Relaxed surfaces of RbCuBeTe2 (I-4m2)

Miller indices refer to the conventional cell with roughly a = 4.1 Å, c = 15.3 Å. A slab's termination, or an adsorbate's site, needn't be the most stable one. Unless it was free, the lattice is the bulk crystal's, which may come from another functional.

A (112) slab (6 Be, 6 Cu, 6 Rb and 12 Te atoms), relaxed in r2SCAN+rVV10 with the first 12 atoms held:
30
Lattice="5.8603 0 0 0 8.1004 0 0 0 31.1838" pbc="T T F"
Te 2.93 8.075 12.307
Te 0 2.826 13.413
Cu 1.465 0.871 14.226
Be 4.395 0.871 14.226
Rb 2.93 4.921 14.226
Te 0 7.015 15.039
Te 2.93 1.766 16.145
Rb 0 3.861 16.958
Be 1.465 7.911 16.958
Cu 4.395 7.911 16.958
Te 2.93 5.955 17.77
Te 0 0.707 18.877
Te 5.61 4.641 7.859
Rb 2.758 6.722 8.299
Be 4.675 3.017 9.24
Cu 1.117 3.095 9.295
Te 5.854 0.836 9.406
Te 2.945 3.756 10.803
Cu 4.633 1.794 11.431
Rb 5.841 5.985 11.43
Be 1.394 1.828 11.51
Be 4.324 6.953 19.674
Rb 2.911 2.797 19.754
Cu 1.703 6.987 19.752
Te 0.015 5.026 20.38
Te 2.924 7.945 21.778
Cu 4.047 5.686 21.888
Be 1.745 5.764 21.944
Rb 5.688 2.06 22.885
Te 2.679 4.14 23.325

A (102) slab (6 Be, 6 Cu, 6 Rb and 12 Te atoms), relaxed in r2SCAN+rVV10 with the first 12 atoms held:
30
Lattice="4.1438 0 0 0 17.2282 0 0 0 26.4536" pbc="T T F"
Te 2.072 10.275 11.238
Te 0 6.597 11.583
Rb 2.072 3.631 12.319
Be 2.072 7.938 12.319
Cu 2.072 16.552 12.319
Te 0 0.664 13.054
Te 2.072 14.214 13.399
Cu 0 6.941 14.135
Rb 0 11.248 14.135
Be 0 15.555 14.135
Te 2.072 8.282 14.871
Te 0 4.603 15.216
Te 0 8.888 7.792
Rb 2.072 5.685 8.602
Be 2.072 9.364 8.999
Te 0 2.805 9.419
Cu 2.072 1.438 9.501
Te 2.072 16.212 9.708
Be 0 0.397 10.436
Cu 0 8.87 10.4
Rb 0 13.412 10.438
Cu 2.072 14.545 15.942
Rb 2.072 1.681 16.005
Be 2.072 6.002 16.161
Te 0 15.97 16.649
Be 0 13.641 17.166
Cu 0 5.768 17.402
Te 2.072 12.357 17.417
Rb 0 9.234 17.835
Te 2.072 6.414 18.622

A (102) slab (6 Be, 6 Cu, 6 Rb and 12 Te atoms), relaxed in r2SCAN+rVV10 with the first 13 atoms held:
30
Lattice="4.1438 0 0 0 17.2282 0 0 0 26.7986" pbc="T T F"
Be 0 2.314 11.583
Cu 0 10.928 11.583
Rb 0 15.235 11.583
Te 2.072 12.269 12.319
Te 0 8.59 12.664
Cu 2.072 1.317 13.399
Rb 2.072 5.624 13.399
Be 2.072 9.931 13.399
Te 0 2.658 14.135
Te 2.072 16.208 14.48
Be 0 0.32 15.216
Cu 0 8.934 15.216
Rb 0 13.241 15.216
Rb 0 17.102 8.047
Te 2.072 14.348 8.655
Cu 0 12.985 8.783
Te 0 10.533 8.972
Rb 2.072 7.709 9.811
Be 2.072 11.904 9.762
Te 0 4.699 10.46
Cu 2.072 3.341 10.618
Te 2.072 0.885 10.799
Te 2.072 10.324 15.917
Be 2.072 7.985 16.388
Te 0 6.686 16.642
Rb 2.072 3.56 17.047
Cu 2.072 16.517 17.054
Te 0 0.741 17.703
Be 0 15.572 18.188
Te 2.072 14.292 18.374

A (001) slab (4 Be, 4 Cu, 4 Rb and 8 Te atoms), relaxed in r2SCAN+rVV10 with the first 6 atoms held:
20
Lattice="5.8603 0 0 0 5.8603 0 0 0 31.0038" pbc="T T F"
Te 0 0 13.255
Te 2.93 2.93 13.255
Rb 2.93 0 15.502
Rb 0 2.93 15.502
Te 0 0 17.748
Te 2.93 2.93 17.748
Rb 0 0 8.391
Te 2.93 0 10.201
Te 0 2.93 10.201
Cu 1.475 1.475 11.727
Be 4.371 1.489 11.721
Be 1.489 4.371 11.721
Cu 4.385 4.385 11.727
Be 1.441 1.441 19.283
Cu 4.405 1.455 19.277
Cu 1.455 4.405 19.277
Be 4.419 4.419 19.283
Te 2.93 0 20.803
Te 0 2.93 20.803
Rb 2.93 2.93 22.612

A (102) slab (9 Be, 9 Cu, 9 Rb and 18 Te atoms), relaxed in r2SCAN+rVV10 with the first 17 atoms held:
45
Lattice="4.1438 0 0 0 17.2282 0 0 0 31.9029" pbc="T T F"
Te 0 0.664 13.054
Te 2.072 14.214 13.399
Cu 0 6.941 14.135
Rb 0 11.248 14.135
Be 0 15.555 14.135
Te 2.072 8.282 14.871
Te 0 4.603 15.216
Rb 2.072 1.637 15.951
Be 2.072 5.944 15.951
Cu 2.072 14.558 15.951
Te 0 15.899 16.687
Te 2.072 12.221 17.032
Cu 0 4.948 17.768
Rb 0 9.255 17.768
Be 0 13.562 17.768
Te 2.072 6.288 18.504
Te 0 2.61 18.849
Te 0 8.949 7.805
Rb 2.072 5.752 8.569
Be 2.072 9.409 9.036
Te 0 2.873 9.418
Te 2.072 16.233 9.365
Cu 2.072 1.49 9.525
Be 0 0.414 10.282
Cu 0 8.966 10.403
Rb 0 13.512 10.535
Te 2.072 10.31 11.287
Te 0 6.656 11.557
Cu 2.072 17.215 11.695
Rb 2.072 3.689 12.339
Be 2.072 7.91 12.388
Be 2.072 3.988 19.492
Rb 2.072 16.807 19.597
Cu 2.072 12.366 19.735
Te 0 13.846 20.234
Te 2.072 9.965 20.608
Cu 0 2.881 21.409
Be 0 11.548 21.453
Rb 0 7.247 21.634
Te 2.072 4.331 22.043
Be 2.072 1.993 22.569
Cu 2.072 11.347 22.663
Te 0 0.703 22.858
Rb 2.072 14.782 23.218
Te 0 11.941 23.921

A (102) slab (9 Be, 9 Cu, 9 Rb and 18 Te atoms), relaxed in r2SCAN+rVV10 with the first 18 atoms held:
45
Lattice="4.1438 0 0 0 17.2282 0 0 0 32.2479" pbc="T T F"
Cu 2.072 1.317 13.399
Rb 2.072 5.624 13.399
Be 2.072 9.931 13.399
Te 0 2.658 14.135
Te 2.072 16.208 14.48
Be 0 0.32 15.216
Cu 0 8.934 15.216
Rb 0 13.241 15.216
Te 2.072 10.275 15.951
Te 0 6.597 16.296
Rb 2.072 3.631 17.032
Be 2.072 7.938 17.032
Cu 2.072 16.552 17.032
Te 0 0.664 17.768
Te 2.072 14.214 18.113
Cu 0 6.941 18.849
Rb 0 11.248 18.849
Be 0 15.555 18.849
Rb 0 17.017 8.107
Te 0 10.417 8.594
Te 2.072 14.266 8.742
Cu 0 12.878 8.926
Be 2.072 11.769 9.607
Rb 2.072 7.724 9.835
Te 0 4.73 10.452
Cu 2.072 3.364 10.596
Te 2.072 0.908 10.807
Cu 0 11.17 11.024
Be 0 2.419 11.571
Rb 0 15.168 11.683
Te 2.072 12.131 12.26
Te 0 8.714 12.607
Te 2.072 8.322 19.543
Te 0 4.603 19.932
Be 2.072 5.991 20.607
Cu 2.072 14.501 20.666
Rb 2.072 1.682 21.01
Te 0 15.931 21.348
Be 0 13.6 21.85
Te 2.072 12.304 22.122
Cu 0 4.938 22.504
Rb 0 9.215 22.458
Te 2.072 6.432 23.097
Be 2.072 4.094 23.734
Te 0 2.827 24.005

A (112) slab (8 Be, 8 Cu, 8 Rb and 16 Te atoms), relaxed in r2SCAN+rVV10 with the first 10 atoms held:
40
Lattice="5.8603 0 0 0 8.1004 0 0 0 36.6472" pbc="T T F"
Te 2.93 1.766 16.145
Rb 0 3.861 16.958
Be 1.465 7.911 16.958
Cu 4.395 7.911 16.958
Te 2.93 5.955 17.77
Te 0 0.707 18.877
Rb 2.93 2.801 19.689
Cu 1.465 6.851 19.689
Be 4.395 6.851 19.689
Te 0 4.895 20.502
Te 5.682 4.481 7.892
Rb 2.749 6.555 8.079
Te 5.657 0.605 9.064
Be 4.596 2.812 9.051
Cu 0.979 2.796 9.491
Te 2.972 3.618 10.728
Cu 4.961 1.767 11.208
Rb 0.053 5.902 11.335
Be 1.541 1.806 11.641
Te 3.071 8.024 12.145
Te 5.822 2.677 13.422
Cu 1.734 0.86 14.076
Be 4.329 0.786 14.231
Rb 2.941 4.945 14.187
Te 0.06 7.057 15.004
Te 2.991 7.705 21.643
Be 1.398 5.876 22.416
Rb 0.011 1.716 22.46
Cu 4.664 5.801 22.571
Te 2.892 3.985 23.225
Te 0.141 6.738 24.502
Be 4.471 4.855 25.006
Rb 2.983 0.76 25.313
Cu 2.03 4.895 25.439
Te 0.042 3.044 25.919
Cu 3.909 3.866 27.156
Be 1.665 3.85 27.596
Te 2.727 6.057 27.583
Rb 5.679 0.107 28.568
Te 2.752 2.181 28.755

A (116) slab (6 Be, 6 Cu, 6 Rb and 12 Te atoms), relaxed in r2SCAN+rVV10 with the first 10 atoms held:
30
Lattice="5.8603 0 0 0 11.5889 0 0 0 25.8579" pbc="T T F"
Te 0 1.94 11.769
Cu 1.465 4.048 11.974
Be 4.395 4.048 11.974
Rb 0 9.842 11.974
Te 0 6.156 12.18
Te 2.93 11.306 13.678
Be 1.465 1.825 13.884
Cu 4.395 1.825 13.884
Rb 2.93 7.62 13.884
Te 2.93 3.933 14.089
Te 0.15 6.489 7.75
Rb 0.016 2.899 8.192
Te 5.585 10.613 8.211
Be 4.742 8.434 8.623
Cu 1.177 8.622 8.675
Te 2.986 4.227 9.836
Cu 4.677 6.287 9.906
Rb 2.808 0.381 10.039
Be 1.422 6.247 9.989
Te 2.978 8.277 10.339
Te 0.048 9.185 15.519
Rb 5.738 5.492 15.819
Be 4.352 11.216 15.869
Te 0.056 1.646 16.022
Cu 1.747 11.175 15.952
Cu 4.107 8.84 17.183
Be 1.812 9.028 17.235
Te 2.655 6.849 17.647
Rb 2.946 2.974 17.666
Te 3.08 10.973 18.108

A (114) slab (12 Be, 12 Cu, 12 Rb and 24 Te atoms), relaxed in r2SCAN+rVV10 with the first 22 atoms held:
60
Lattice="9.998 0 0 -3.435 11.2059 0 0 0 29.7894" pbc="T T F"
Rb 4.846 4.55 12.58
Rb 3.128 10.153 12.58
Te 1.431 3.503 13.517
Te -0.286 9.106 13.517
Cu -0.153 1.485 13.737
Be -1.012 4.287 13.737
Cu -1.871 7.088 13.737
Be -2.73 9.89 13.737
Te 7.401 2.269 13.957
Te 5.684 7.872 13.957
Rb 3.987 1.222 14.895
Rb 2.269 6.825 14.895
Te 0.572 0.175 15.832
Te -1.145 5.778 15.832
Be 8.127 0.959 16.052
Cu 7.268 3.76 16.052
Be 6.41 6.562 16.052
Cu 5.551 9.363 16.052
Te 4.825 4.544 16.272
Te 3.107 10.147 16.272
Rb 1.411 3.497 17.21
Rb -0.307 9.1 17.21
Rb -3.252 11.156 7.983
Te 4.498 4.733 8.74
Te 3.019 10.416 8.712
Te 0.664 3.277 9.138
Te -0.811 8.724 9.128
Cu 1.71 8.464 9.534
Be 2.362 5.049 9.587
Be 0.816 10.576 9.586
Cu 3.101 2.853 9.666
Rb 7.132 2.519 10.016
Rb 5.617 7.821 10.154
Te 3.889 1.14 11.253
Cu 0.663 4.558 11.33
Te 2.128 6.781 11.305
Cu -0.99 10.113 11.264
Be 1.438 2.038 11.386
Be -0.281 7.603 11.462
Te 8.264 5.564 11.648
Te -3.409 11.157 11.616
Te 7.992 2.384 18.148
Te 6.277 8.041 18.172
Be 5.662 3.282 18.364
Be 3.907 8.941 18.38
Cu 6.56 0.198 18.481
Te 4.099 1.21 18.503
Cu 4.896 5.819 18.503
Te 2.435 6.856 18.505
Rb -1.018 5.796 19.586
Rb 0.623 0.528 19.823
Cu 3.717 2.992 20.157
Be 3.223 5.24 20.189
Cu 1.944 8.596 20.192
Be 1.347 10.819 20.221
Te 5.622 4.599 20.628
Te 3.74 10.326 20.694
Te -0.313 9.346 21.027
Te 1.573 3.868 21.09
Rb 6.173 7.956 21.809

A (114) slab (12 Be, 12 Cu, 12 Rb and 24 Te atoms), relaxed in r2SCAN+rVV10 with the first 22 atoms held:
60
Lattice="5.8603 0 0 0 19.1179 0 0 0 29.7894" pbc="T T F"
Rb 2.93 5.966 12.58
Rb 0 15.525 12.58
Te 2.93 2.395 13.517
Te 0 11.954 13.517
Be 1.465 0.289 13.737
Cu 4.395 0.289 13.737
Cu 1.465 9.848 13.737
Be 4.395 9.848 13.737
Te 0 7.741 13.957
Te 2.93 17.3 13.957
Rb 0 4.17 14.895
Rb 2.93 13.729 14.895
Te 0 0.599 15.832
Te 2.93 10.158 15.832
Be 1.465 8.051 16.052
Cu 4.395 8.051 16.052
Cu 1.465 17.61 16.052
Be 4.395 17.61 16.052
Te 2.93 5.945 16.272
Te 0 15.504 16.272
Rb 2.93 2.374 17.21
Rb 0 11.933 17.21
Rb 5.605 18.992 7.807
Te 5.576 15.484 8.747
Te 2.661 1.551 8.758
Te 2.789 5.624 8.884
Te 0.16 11.355 9.163
Be 1.647 3.711 9.425
Be 4.747 13.418 9.618
Cu 1.181 13.628 9.6
Cu 3.872 3.491 9.853
Rb 5.78 7.734 9.882
Rb 2.77 17.128 10.239
Cu 1.975 2.016 11.175
Te 0.026 3.962 11.221
Cu 4.637 11.586 11.288
Te 2.973 13.658 11.308
Be 1.437 11.542 11.398
Te 0.083 0.011 11.638
Te 2.988 9.568 11.623
Be 4.503 1.987 11.656
Be 1.573 15.912 18.134
Te 0.058 8.331 18.167
Te 3.013 17.888 18.151
Be 4.368 6.357 18.391
Te 0.043 4.241 18.481
Cu 1.707 6.313 18.501
Te 2.956 13.937 18.568
Cu 4.906 15.883 18.615
Rb 5.7 0.771 19.55
Rb 2.85 10.165 19.907
Cu 0.942 14.408 19.936
Cu 4.111 4.271 20.189
Be 1.817 4.481 20.171
Be 4.577 14.188 20.364
Te 3.09 6.544 20.627
Te 5.719 12.274 20.906
Te 2.646 2.415 21.042
Te 5.591 16.348 21.031
Rb 2.675 18.025 21.983

A (116) slab (9 Be, 9 Cu, 9 Rb and 18 Te atoms), relaxed in r2SCAN+rVV10 with the first 15 atoms held:
45
Lattice="5.8603 0 0 0 11.5889 0 0 0 31.5862" pbc="T T F"
Te 2.93 11.306 13.678
Be 1.465 1.825 13.884
Cu 4.395 1.825 13.884
Rb 2.93 7.62 13.884
Te 2.93 3.933 14.089
Te 0 9.084 15.588
Rb 0 5.397 15.793
Cu 1.465 11.192 15.793
Be 4.395 11.192 15.793
Te 0 1.711 15.999
Te 2.93 6.861 17.497
Rb 2.93 3.175 17.703
Be 1.465 8.969 17.703
Cu 4.395 8.969 17.703
Te 2.93 11.077 17.908
Te 0.141 6.529 7.643
Rb 0.056 2.894 8.116
Te 5.617 10.622 8.234
Be 4.746 8.449 8.592
Cu 1.186 8.597 8.675
Te 3.024 4.266 9.665
Cu 4.758 6.307 9.84
Be 1.42 6.247 9.893
Rb 2.831 0.406 10.045
Te 2.995 8.25 10.326
Te 0.028 2.033 11.75
Cu 1.741 4.086 11.844
Be 4.323 4.048 11.929
Rb 5.858 9.909 11.967
Te 0.013 6.06 12.12
Te 0.013 4.735 19.466
Rb 5.858 0.886 19.62
Cu 1.741 6.709 19.743
Be 4.323 6.747 19.657
Te 0.028 8.762 19.836
Te 2.995 2.544 21.26
Rb 2.831 10.389 21.542
Be 1.42 4.548 21.693
Cu 4.758 4.488 21.747
Te 3.024 6.529 21.921
Cu 1.186 2.197 22.912
Be 4.746 2.346 22.994
Te 5.617 0.172 23.352
Rb 0.056 7.9 23.47
Te 0.141 4.265 23.943
